Relaxed surfaces of CuVMo3S8 (P21/c)

Miller indices refer to the conventional cell with roughly a = 12.8 Å, b = 5.5 Å, c = 13.4 Å, beta = 103.9°. A slab's termination, or an adsorbate's site, needn't be the most stable one. Unless it was free, the lattice is the bulk crystal's, which may come from another functional.

A (013) slab (16 Cu, 48 Mo, 128 S and 16 V atoms), relaxed in r2SCAN:
208
Lattice="12.8166 0 0 -3.2167 21.0653 0 0 0 27.8253" pbc="T T F"
S 3.22 20.74 6.231
S 9.575 0.628 6.635
S 5.227 9.537 7.175
S 4.829 17.859 7.294
S 7.974 17.936 7.296
S 1.498 17.935 7.394
S -1.593 18.095 7.368
S 8.368 9.941 7.668
Mo 5.035 20.112 7.677
Mo 1.63 20.208 7.716
Mo 7.678 20.171 7.739
S -0.069 0.717 7.837
S 3.232 0.821 7.901
S 8.011 6.645 7.884
S 4.887 6.69 7.877
S 11.218 6.887 7.85
S 1.682 7.127 7.896
V -1.577 20.282 7.865
S -0.182 10.477 8.063
S 3.075 10.767 8.321
Mo 6.467 8.314 8.651
Mo 9.448 8.324 8.684
V -0.118 8.45 8.728
Mo 3.564 8.543 8.664
Cu -1.589 14.2 8.728
S 3.194 15.602 8.967
S 6.381 15.578 9.002
S -0.018 15.733 8.981
S 9.575 15.676 9.001
Mo 9.565 18.098 9.149
Mo 3.198 18.006 9.154
Mo 6.385 17.98 9.189
V -0.038 18.098 9.182
Cu 1.291 11.632 9.264
Cu -0.004 2.26 9.442
S 3.192 4.588 9.443
Cu 3.218 2.302 9.524
S 6.449 4.422 9.53
S 9.649 4.419 9.497
S 0.096 4.556 9.452
S 1.708 19.745 9.947
S 4.805 19.712 9.919
S 7.91 19.72 9.964
S -1.688 19.766 9.976
Mo 4.892 6.12 10.222
Mo 11.214 6.097 10.189
V 1.646 6.212 10.171
Mo 8.052 6.062 10.253
S 1.634 8.671 10.319
S 11.158 8.51 10.397
S 4.964 8.55 10.502
S 8.013 8.487 10.527
S 1.508 13.353 10.743
S 4.775 13.353 10.708
S 7.966 13.375 10.697
S -1.603 13.385 10.771
V -1.622 15.822 10.802
Mo 1.611 15.786 10.761
Mo 4.777 15.771 10.792
Mo 7.949 15.777 10.814
S 1.604 2.178 11.216
S 4.885 2.17 11.174
S 8.046 2.191 11.207
S 11.245 2.216 11.187
Cu 0.027 19.635 11.442
S -0.032 17.39 11.471
S 3.19 17.439 11.478
S 6.362 17.426 11.519
S 9.607 17.426 11.452
V 0.038 3.895 11.786
Mo 3.264 3.891 11.813
Mo 9.633 3.885 11.843
Mo 6.447 3.873 11.868
S 0.032 6.241 11.934
S 3.232 6.298 11.958
S 6.462 6.257 12.039
S 9.665 6.262 12.016
Cu 11.202 9.715 12.176
Cu 1.581 7.85 12.429
S 3.17 11.172 12.47
S 6.371 11.186 12.468
S 9.547 11.221 12.484
S -0.011 11.285 12.486
V -0.042 13.632 12.52
Mo 3.187 13.563 12.505
Mo 6.375 13.592 12.502
Mo 9.543 13.624 12.483
S 9.631 0 12.949
S 0.066 0.048 12.958
S 6.451 0.011 12.953
S 3.206 0.063 13.006
S -1.66 15.304 13.081
S 1.601 15.264 13.109
S 4.771 15.258 13.146
Cu 9.643 18.83 13.135
S 7.958 15.281 13.161
S 1.599 4.097 13.514
V 1.629 1.697 13.571
Mo 4.866 1.712 13.554
Mo 8.048 1.698 13.575
Mo 11.223 1.677 13.562
S 4.823 4.105 13.623
S 8.052 4.098 13.648
S 11.303 4.076 13.568
S 4.765 9.041 14.177
S 7.994 9.034 14.202
S 11.218 9.042 14.312
S 1.513 9.063 14.257
V -1.629 11.442 14.254
Mo 4.768 11.441 14.251
Mo 7.95 11.427 14.271
Mo 1.594 11.462 14.264
Cu -0.044 15.374 14.69
S -1.557 18.9 14.744
S 1.642 18.923 14.664
S 4.829 18.946 14.679
S 7.999 18.941 14.716
S 9.61 13.076 14.819
S -0.066 13.091 14.868
S 3.186 13.139 14.876
S 6.365 13.128 14.872
S 0.011 1.854 15.339
S 3.27 1.918 15.341
Mo 0.057 20.581 15.342
Mo 3.224 20.613 15.324
Mo 6.413 20.642 15.32
V 9.642 20.572 15.306
S 6.445 1.953 15.357
S 9.647 1.967 15.356
Cu 11.235 5.289 15.397
Cu 1.615 3.424 15.649
S 3.151 6.877 15.809
S 6.355 6.882 15.786
S 9.584 6.841 15.867
S -0.032 6.898 15.891
V -0.038 9.244 16.04
Mo 9.553 9.248 16.012
Mo 3.183 9.254 15.982
Mo 6.369 9.266 15.957
S 3.238 16.779 16.306
S 6.41 16.765 16.348
Cu 9.573 14.569 16.384
S -0.007 16.778 16.373
S 9.632 16.815 16.354
S 1.572 10.923 16.639
S 4.771 10.948 16.618
S -1.604 10.961 16.609
S 7.932 10.969 16.652
V -1.594 18.383 17.023
Mo 1.651 18.428 17.011
Mo 4.823 18.433 17.033
Mo 7.989 18.418 17.064
S -1.614 20.819 17.054
S 1.633 20.829 17.129
S 4.825 20.851 17.117
S 8.092 20.851 17.082
S 7.853 4.589 17.323
S 4.803 4.652 17.298
S 1.659 4.629 17.429
S 11.183 4.468 17.506
Mo 1.603 7.042 17.636
Mo 7.925 7.019 17.604
Mo 4.764 7.077 17.572
V 11.171 6.927 17.655
S -1.529 14.439 17.849
S 1.69 14.484 17.861
S 4.795 14.493 17.907
S 7.891 14.459 17.879
S 3.168 8.72 18.329
S 6.368 8.717 18.295
Cu 9.599 10.837 18.301
S -0.096 8.583 18.373
S 9.625 8.551 18.382
Cu 0.004 10.879 18.383
Cu 11.525 1.507 18.562
V 9.637 16.106 18.644
Mo 3.215 16.224 18.637
Mo 0.035 16.106 18.676
Mo 6.402 16.198 18.671
S 0.025 18.528 18.824
S 9.617 18.472 18.844
S 3.219 18.626 18.823
S 6.405 18.602 18.858
V 0.118 4.689 19.098
Mo 3.368 4.815 19.141
Cu -1.628 20.004 19.098
Mo 9.252 4.596 19.161
Mo 6.349 4.825 19.174
S 9.741 2.372 19.504
S 0.182 2.662 19.763
S 11.135 6.012 19.929
S 7.929 6.449 19.949
S 4.806 6.494 19.941
S 9.584 12.318 19.924
S 1.599 6.252 19.975
S 0.069 12.422 19.988
V -1.639 13.922 19.961
Mo 1.922 14.033 20.087
Mo 7.969 13.996 20.11
Mo 4.565 14.092 20.148
S 4.448 3.198 20.158
S 8.102 16.269 20.431
S -1.624 16.11 20.457
S 1.625 16.268 20.529
S 4.771 16.345 20.531
S 7.59 3.602 20.65
S 3.242 12.511 21.19
S 6.38 13.465 21.594

A (012) slab (12 Cu, 36 Mo, 96 S and 12 V atoms), relaxed in r2SCAN:
156
Lattice="12.8166 0 0 -3.2167 17.0288 0 0 0 26.6039" pbc="T T F"
S 2.003 16.798 6.125
S 8.351 0.259 6.525
S -0.158 0.859 6.839
S 3.084 1.21 7.038
S 6.319 6.895 7.116
S 3.151 7.831 7.242
S 8 14.345 7.317
S -1.527 14.571 7.307
S 1.676 14.144 7.369
S 4.799 14.106 7.392
Cu 1.304 2.229 7.814
Mo 3.256 15.892 7.809
Mo 6.227 15.915 7.844
Mo 0.348 16.113 7.783
V 9.499 16.033 7.871
S 0.028 8.224 8.506
S 9.52 8.385 8.497
Mo 4.483 6.535 8.625
Mo 1.864 6.562 8.647
Mo 7.91 6.69 8.688
S 1.491 4.269 8.842
S 4.73 4.261 8.785
S 8.004 4.387 8.795
S 11.18 4.547 8.81
V 11.115 6.8 8.81
S -0.017 12.362 9.328
S 9.695 12.386 9.332
S 3.241 12.25 9.439
S 6.437 12.252 9.414
S -1.57 16.565 9.383
S 7.943 16.441 9.486
S 4.795 16.441 9.618
S 1.75 16.478 9.58
V -1.56 14.124 9.716
Cu 0.018 10.065 9.787
Cu 9.596 10.165 9.806
Mo 1.676 14.04 9.779
Mo 4.837 14.007 9.829
Mo 7.997 14.036 9.766
Mo 3.176 4.79 10.607
V -0.076 4.935 10.57
Mo 6.367 4.859 10.559
Mo 9.55 4.937 10.569
S 6.373 2.485 10.948
S -0.043 2.604 10.943
S 1.681 6.668 10.913
S 4.748 6.674 10.896
Cu 11.183 0.986 10.956
S 3.164 2.43 10.972
S 9.552 2.553 10.959
S 7.889 6.696 10.976
S 11.098 6.752 10.984
S 9.641 14.509 11.444
S 0.023 14.553 11.45
S -1.596 10.382 11.514
S 1.67 10.363 11.48
S 4.834 10.405 11.517
S 8.029 10.431 11.502
S 3.24 14.541 11.538
S 6.447 14.555 11.523
Cu -1.622 16.17 11.607
Mo 0.053 12.167 11.78
Mo 3.23 12.171 11.839
Mo 6.418 12.191 11.818
V 9.648 12.184 11.753
Cu 0.021 6.932 12.381
Mo 4.764 3.041 12.67
Mo 7.941 3.049 12.692
Mo 1.589 3.064 12.671
V 11.18 3.054 12.683
S 9.601 4.753 12.948
S -0.066 4.764 12.98
S 3.182 4.812 13.002
S 6.35 4.824 12.968
S 1.504 0.71 13.133
S 4.77 0.673 13.059
S 7.993 0.689 13.082
S 11.206 0.715 13.188
S -1.606 12.702 13.416
S 1.607 12.728 13.522
S 4.829 12.744 13.545
S 8.096 12.707 13.471
S 3.25 8.593 13.636
S 6.418 8.605 13.602
S 9.665 8.653 13.624
S -0.001 8.664 13.656
V -1.58 10.363 13.921
Mo 1.659 10.368 13.911
Mo 4.836 10.376 13.934
Mo 8.01 10.353 13.933
Cu 9.579 6.485 14.223
Mo 3.182 1.226 14.786
Mo 6.37 1.246 14.765
Mo 9.546 1.25 14.824
V -0.049 1.233 14.85
Cu 8.005 14.275 14.996
S 1.571 2.986 15.102
S 4.766 3.012 15.087
S 11.196 3.035 15.09
S 7.93 3.054 15.123
S -0.064 15.891 15.081
S 3.143 15.904 15.066
S 6.36 15.892 15.154
S 9.559 15.936 15.16
S 1.71 6.721 15.628
S 11.319 6.665 15.62
S 0.047 10.864 15.645
S 6.436 10.987 15.632
Cu -1.583 12.431 15.648
S 4.852 6.743 15.708
S 7.919 6.749 15.691
S 9.643 10.812 15.661
S 3.226 10.932 15.656
Mo 0.05 8.48 16.035
V 9.675 8.482 16.034
Mo 3.233 8.558 16.045
Mo 6.424 8.627 15.997
Cu 0.004 3.252 16.798
Cu 9.582 3.352 16.816
Mo -1.614 16.41 16.838
Mo 1.546 16.439 16.775
Mo 4.707 16.406 16.825
V 7.943 16.322 16.888
S 1.588 14.005 16.985
S 4.633 13.968 17.024
S -1.56 14.005 17.118
S 3.163 1.165 17.19
S 6.359 1.167 17.165
S 7.953 13.881 17.22
S -0.095 1.031 17.272
S 9.617 1.055 17.276
V 11.302 6.617 17.793
S -1.58 8.87 17.794
S 1.596 9.03 17.808
S 8.108 9.147 17.762
S 4.869 9.156 17.819
Mo 1.69 6.727 17.916
Mo 5.117 6.881 17.979
Mo 7.736 6.855 17.957
S 0.08 5.032 18.107
S 9.572 5.193 18.097
V 9.7 14.412 18.733
Cu 8.296 11.188 18.79
Mo 6.035 14.333 18.821
Mo 0.156 14.531 18.759
Mo 3.127 14.553 18.795
S 1.584 16.339 19.212
S 4.707 16.302 19.235
S 7.91 15.874 19.297
S -1.616 16.101 19.287
S 6.449 5.586 19.361
S 3.281 6.522 19.488
S 6.516 12.207 19.566
S 9.758 12.558 19.765
S 1.249 13.158 20.078
S 4.38 13.647 20.479

A (41-1) slab (16 Cu, 48 Mo, 128 S and 16 V atoms), relaxed in r2SCAN:
208
Lattice="14.4246 0 0 -3.0386 22.9493 0 0 0 27.6386" pbc="T T F"
S 4.264 3.582 7.296
S -0.241 21.436 7.433
S 5.168 20.694 8.859
S 8.373 22.577 8.869
S 13.445 2.228 8.979
Cu 2.53 4.145 8.97
S 0.556 5.121 9.002
S 12.331 6.392 9.022
S 10.872 3.528 9.132
S -0.68 9.318 9.14
V 4.876 3.079 9.237
S 2.098 7.973 9.167
S 3.471 10.821 9.207
S 0.744 12.206 9.161
S 4.794 13.738 9.201
S 6.147 16.723 9.241
Mo 6.388 5.877 9.346
S 2.038 15.098 9.275
S 3.323 17.983 9.34
Mo -0.805 20.194 9.317
V 0.382 22.639 9.261
Mo 7.838 8.687 9.368
Mo 9.275 11.529 9.389
Mo 10.721 14.354 9.397
Mo 12.11 17.117 9.356
S 5.514 0.747 9.792
S 7.043 3.647 9.834
S 2.878 1.994 9.951
V 12.891 4.366 10.008
Cu 10.468 5.561 10.047
Mo -0.004 7.24 10.01
S 5.665 7.982 10.013
Mo 1.411 10.059 10.042
S -0.182 17.971 10.025
Cu 4.255 22.41 10.033
V 11.6 1.503 10.129
S 8.502 6.534 10.112
S 9.981 9.375 10.081
S 7.148 10.811 10.137
S 11.408 12.221 10.148
Mo 2.756 12.95 10.125
S 11.51 19.317 10.079
Cu 14.175 0.581 10.184
S 4.293 5.075 10.216
S 8.598 13.656 10.163
S -1.573 15.046 10.156
Mo 4.093 15.826 10.151
S 10.02 16.471 10.188
Mo 5.354 18.711 10.181
S 1.298 20.8 10.206
Mo 6.837 21.567 10.205
S -1.596 22.2 10.254
Cu 8.179 3.129 11.729
S 10.132 2.125 11.841
S -0.162 3.623 11.802
Mo 4.274 1.398 11.88
V 5.715 4.315 11.908
S 11.649 5.019 11.941
S 1.304 6.58 11.918
V 7.129 7.175 11.943
S 13.024 7.801 11.914
Mo 8.56 10.043 11.94
S 0.023 10.747 11.933
S 6.892 18.062 11.909
S 8.29 20.828 11.86
S 12.824 0.72 11.956
Cu 4.652 8.422 11.963
S 2.678 9.393 11.999
S 4.156 12.27 11.974
Mo 10.024 12.941 12.009
S 1.392 13.633 12.006
S 5.539 15.143 11.962
Mo 11.456 15.757 12.021
S 2.762 16.474 12.048
Mo -1.521 18.617 11.972
Mo -0.128 21.492 12.014
S 5.503 22.311 11.985
S 4.1 19.369 12.07
S 6.359 2.191 12.776
S 3.679 3.536 12.832
Cu 1.707 4.499 12.776
S 7.805 5.102 12.82
V -0.74 5.738 12.832
S 1.991 22.285 12.825
Mo 10.705 0.002 12.871
S 2.238 0.679 12.914
Mo 12.205 2.872 12.861
S 5.085 6.351 12.876
S 9.177 7.906 12.86
V 0.638 8.62 12.884
Cu 12.584 9.82 12.888
Mo 2.077 11.533 12.918
S 7.943 12.156 12.94
Mo 3.485 14.365 12.931
S -0.852 16.495 12.897
Mo 4.859 17.238 12.937
S 10.83 17.895 12.948
S 0.584 19.343 12.863
Mo 6.222 20.148 12.895
S 6.535 9.262 12.962
S 10.612 10.801 12.976
S 12.119 13.637 12.95
S 9.358 15.038 12.964
S -2.193 20.7 12.968
S 9.38 0.714 14.742
S 13.595 2.172 14.675
Mo 5.043 2.844 14.707
S 10.834 3.573 14.688
S 0.585 5.054 14.699
Mo 6.45 5.676 14.72
S 12.34 6.408 14.662
S 1.993 7.947 14.677
S 6.29 16.531 14.725
S 7.682 19.458 14.671
Mo -0.732 20.01 14.744
S 9.084 22.264 14.691
Mo 0.63 22.921 14.702
Cu 10.369 7.389 14.75
V 7.89 8.589 14.754
S -0.65 9.304 14.778
S 3.443 10.858 14.763
V 9.268 11.472 14.807
S 0.723 12.108 14.819
S 4.849 13.674 14.806
Mo 10.748 14.338 14.778
Mo -2.177 17.208 14.768
S 3.499 17.874 14.813
S 4.905 20.816 14.776
Cu 6.821 12.71 14.862
S 2.169 15.018 14.862
S 5.766 0.736 15.591
Mo 11.496 1.453 15.618
S 7.135 3.577 15.632
Mo 12.929 4.269 15.629
S 5.85 7.816 15.639
Mo 5.618 18.667 15.625
S 1.389 20.79 15.569
S 2.989 2.066 15.677
S 4.371 4.94 15.665
S 8.505 6.463 15.705
Mo -0.032 7.167 15.699
Cu 3.876 8.788 15.676
S 9.928 9.409 15.725
V 1.399 10.035 15.696
S 7.224 10.63 15.721
S 11.303 12.191 15.698
V 2.813 12.895 15.73
S 10.129 16.489 15.682
S -0.014 17.848 15.654
Mo 7.01 21.542 15.667
S -1.403 22.097 15.729
S 8.69 13.587 15.837
S -1.604 15.085 15.797
Mo 4.254 15.811 15.759
S 11.624 19.331 15.779
Cu 0.348 14.081 15.91
S 4.235 12.135 17.423
S 7.085 17.959 17.385
Mo -1.347 18.592 17.434
S 4.191 19.359 17.433
S 12.932 0.739 17.45
Mo 4.434 1.384 17.488
S 10.101 2.164 17.483
S -0.07 3.554 17.475
Mo 5.771 4.259 17.514
S 11.545 4.989 17.491
S 1.38 6.399 17.501
S 0.026 10.676 17.527
V 11.353 15.707 17.51
Cu 8.778 16.629 17.455
Mo 0.135 21.448 17.458
Mo 7.117 7.151 17.597
S 12.972 7.835 17.557
S 2.863 9.228 17.625
Mo 8.532 9.97 17.629
Cu 12.484 11.649 17.591
V 10.062 12.844 17.63
Cu 1.234 17.749 17.605
S 8.404 20.842 17.56
S 5.672 22.188 17.613
S 5.65 15.216 17.687
S 1.484 13.562 17.804
S 3.014 16.462 17.846
Mo 12.231 2.856 18.242
Mo -0.747 5.681 18.25
Mo 10.843 0.092 18.283
Mo 0.69 8.522 18.271
Mo 2.14 11.333 18.292
Mo 6.295 19.965 18.322
S 2.166 22.176 18.298
S 2.381 0.487 18.397
S 6.489 2.111 18.363
S 3.734 3.471 18.437
S 5.056 6.388 18.432
V 3.652 14.13 18.401
V 5.108 17.52 18.378
S 7.784 5.004 18.477
S 9.208 7.891 18.498
S 6.43 9.236 18.472
S 12.081 13.682 18.506
S 10.621 10.818 18.616
S 7.972 12.089 18.636
Cu 5.998 13.064 18.669
S 9.508 14.981 18.66
S 11.541 17.582 18.769
S 0.321 19.464 18.78
S 5.73 18.723 20.205
S 4.264 13.628 20.342

A (11-3) slab (12 Cu, 36 Mo, 96 S and 12 V atoms), relaxed in r2SCAN with the first 58 atoms held:
156
Lattice="13.9649 0 0 4.4061 19.0453 0 0 0 24.7933" pbc="T T F"
S 5.879 6.641 10.457
S 5.512 2.198 10.576
Mo 4.79 4.499 10.597
Mo 12.129 14.196 10.743
S 11.407 16.497 10.765
S 13.95 2.706 10.946
S 14.361 7.134 10.888
S 11.04 12.053 10.883
Mo 13.262 5.01 11.045
Cu 6.29 10.438 11.086
V 6.618 14.659 11.143
S 5.84 16.93 11.228
S 5.541 12.575 11.301
S 8.435 3.149 11.435
S 8.778 7.581 11.406
Mo 7.684 5.439 11.475
Mo 15.034 15.129 11.619
S 14.324 17.421 11.618
S 13.954 12.982 11.741
S 3.32 8.043 11.758
S 2.953 3.608 11.873
Mo 2.216 5.908 11.883
S 8.845 17.907 12.043
S 8.423 13.497 12.117
Mo 9.579 15.621 12.06
Cu 10.341 2.152 12.228
S 11.792 8.521 12.212
S 11.4 4.172 12.318
V 10.652 6.402 12.311
V 4.065 16.032 12.482
S 17.281 18.262 12.475
Cu 13.935 1.236 12.565
S 16.89 13.913 12.581
S 5.871 4.526 12.75
Mo 5.138 6.812 12.733
S 6.293 8.937 12.676
Mo 12.5 16.526 12.91
S 11.764 18.825 12.921
S 11.397 14.39 13.036
S 14.728 9.451 13.052
S 14.358 5.012 13.175
Mo 13.648 7.305 13.174
Mo 7.033 16.994 13.318
S 1.875 0.239 13.358
S 5.939 14.852 13.387
S 9.175 9.859 13.492
S 8.877 5.503 13.565
V 8.099 7.774 13.65
Cu 8.426 11.996 13.708
Mo 15.419 17.424 13.749
S 10.326 0.682 13.847
S 3.677 10.38 13.91
S 14.32 15.3 13.905
S 3.309 5.937 14.029
Mo 2.588 8.238 14.05
S 4.799 1.191 14.218
Mo 9.927 17.935 14.196
S 8.838 15.792 14.336
S 16.419 10.774 6.336
S 13.488 8.875 6.551
S 4.389 0.819 6.851
S 13.578 12.672 7.221
S 6.564 17.671 7.269
S 2.424 3.166 7.384
S 15.339 18.604 7.405
Mo 14.42 10.536 7.486
S 7.761 8.823 7.636
S 8.107 12.726 7.683
S 10.996 3.561 7.825
Mo 2.106 0.811 7.851
S 16.578 13.708 8.137
Mo 10.153 1.41 8.222
V 8.798 10.587 8.174
S 13.742 0.644 8.329
S 5.504 4.285 8.258
Mo 3.214 11.485 8.337
S 10.833 9.735 8.497
S 7.936 1.077 8.555
Mo 4.328 2.238 8.556
S 11.046 14.061 8.55
S 13.911 4.639 8.711
Mo 11.883 11.823 8.729
S 5.164 10.33 8.861
Cu 16.945 17.825 8.873
V 12.805 2.628 8.992
S 5.565 14.423 8.968
S 8.522 5.145 9.136
Cu 6.542 16.508 9.089
Cu 7.812 7.324 9.242
V 6.328 12.246 9.178
Mo 7.292 3.116 9.344
Mo 14.735 12.829 9.472
S 13.959 15.101 9.461
S 2.931 5.67 9.58
Mo 1.86 3.519 9.723
S 13.74 10.599 9.691
Mo 9.238 13.166 9.839
S 8.477 15.479 9.884
S 2.696 1.21 9.995
S 11.354 6.062 10.025
S 11.148 1.553 10.25
V 10.28 3.955 10.158
Cu 10.739 8.241 10.159
S 8.213 10.99 10.231
Mo 3.668 13.709 10.296
S 16.938 16.048 10.349
S 16.496 11.57 10.541
S 12.186 10.863 14.252
S 11.744 6.386 14.444
S 13.128 1.835 14.543
Mo 11.048 8.724 14.497
S 6.504 11.443 14.562
Cu 3.978 14.193 14.634
V 4.436 18.478 14.636
S 7.615 2.178 14.798
S 17.328 16.371 14.768
S 6.24 6.955 14.91
Mo 5.479 9.268 14.954
S 14.942 11.834 15.102
Mo 12.856 18.914 15.07
S 11.786 16.764 15.213
S 14.722 7.332 15.333
Mo 13.946 9.604 15.321
Mo 3.019 0.272 15.45
V 8.389 10.187 15.616
Cu 6.905 15.109 15.551
Cu 8.175 5.926 15.704
S 6.195 17.289 15.658
V 11.47 0.76 15.801
S 9.152 8.011 15.825
Cu 11.737 4.608 15.92
S 9.552 12.103 15.932
Mo 2.833 10.611 16.064
S 14.771 17.794 16.082
Mo 5.983 1.15 16.237
S 2.374 2.311 16.238
S 3.67 8.373 16.243
S 3.884 12.699 16.296
S 10.534 2.744 16.464
Mo 11.503 10.949 16.456
S 9.213 18.149 16.536
Mo 14.122 1.978 16.571
V 5.919 11.846 16.62
S 12.104 8.725 16.656
Mo 8.205 2.577 16.942
S 17.685 18.872 16.968
S 6.61 9.707 17.11
S 6.956 13.61 17.157
Mo 14.261 11.897 17.308
S 7.887 0.222 17.409
S 13.343 3.83 17.388
S 8.153 4.763 17.524
S 15.104 9.762 17.573
S 5.921 2.569 17.942
S 15.194 13.559 18.242
S 12.262 11.66 18.457
